Relaxed point defects in Bi4In6GaTlS18 (Pm)

Each is one defect in a periodic cell, named by the atoms that it adds and removes. Nearby atoms may have rearranged, and its site needn't be the most stable one. Unless it was free, the lattice is the bulk crystal's, which may come from another functional.

One S vacancy (Bi12Ga3In18S53Tl3), relaxed in HSE06+D3(BJ):
89
Lattice="10.8975 0 0.0309 0 11.6236 0 -1.0913 0 15.7617" pbc="T T T"
S 9.909 1.95 0.916
S 9.887 5.826 0.871
S 9.869 9.696 0.86
In 7.91 0.005 1.18
S 6.286 1.944 1.233
In 7.897 3.887 1.18
In 7.925 7.763 1.163
S 6.284 9.688 1.204
S 2.83 5.836 1.348
S 6.282 5.832 1.26
S 2.833 9.684 1.331
S 2.81 1.949 1.378
Bi 0.979 0.005 1.713
Bi 0.986 3.9 1.733
Bi 0.991 7.749 1.674
In 4.906 1.942 3.247
In 4.924 9.66 3.227
In 5.01 5.818 3.331
S 9.025 3.892 3.405
S 9.042 7.736 3.408
S 9.052 11.614 3.406
S 3.76 3.904 4.195
S 3.751 7.729 4.229
S 3.733 11.6 4.162
S 0.694 1.94 4.893
S 0.74 5.816 4.924
S 0.76 9.649 4.913
In 9.018 1.944 4.992
In 9.049 5.812 5.025
In 9.043 9.67 5
S 6.499 1.916 5.308
S 6.518 9.654 5.265
S 6.535 5.792 5.441
In 5.171 11.571 6.371
In 5.187 3.832 6.457
In 5.155 7.778 6.472
Bi 0.992 3.849 6.712
Bi 1.031 7.755 6.734
Bi 1.04 11.608 6.7
S 9.252 3.857 6.882
S 9.317 7.753 6.903
S 9.306 11.59 6.865
S 3.428 1.916 7.004
S 3.668 5.762 7.383
S 3.625 9.718 7.383
S 6.337 11.538 8.587
S 6.281 7.886 8.692
S 6.01 3.373 8.828
S 0.399 1.936 8.872
S 0.304 5.788 8.919
S 0.464 9.716 8.896
Bi 8.603 1.888 9.063
Ga 4.064 2.154 9.131
Bi 8.643 9.735 9.077
Bi 8.574 5.865 9.218
Ga 4.983 9.77 9.285
Ga 4.15 5.777 9.608
S 3.386 0.234 10.186
S 3.222 7.767 10.281
S 3.083 3.848 10.359
In 0.819 0.055 10.689
In 0.732 7.75 10.734
In 0.578 3.854 10.778
S 9.056 0.028 10.913
S 8.91 3.822 10.927
S 9.036 7.757 10.951
S 5.838 5.681 11.248
S 5.893 9.849 11.478
Tl 4.929 0.463 12.347
S 0.785 5.813 12.345
S 0.894 9.735 12.278
S 0.797 1.927 12.371
Tl 5.161 3.393 12.394
Tl 4.822 7.739 12.396
Bi 8.916 9.716 14.044
Bi 9.012 1.941 14.101
Bi 8.977 5.855 14.053
S 7.084 7.751 14.34
S 7.092 0.049 14.365
S 7.12 3.881 14.372
S 3.605 0.04 14.487
S 3.631 3.908 14.461
In 2.003 5.787 14.53
S 3.585 7.761 14.529
In 1.997 9.737 14.512
In 2.04 1.998 14.569
S 0.019 3.888 14.91
S 0.007 7.778 14.852
S 0.015 11.622 14.896
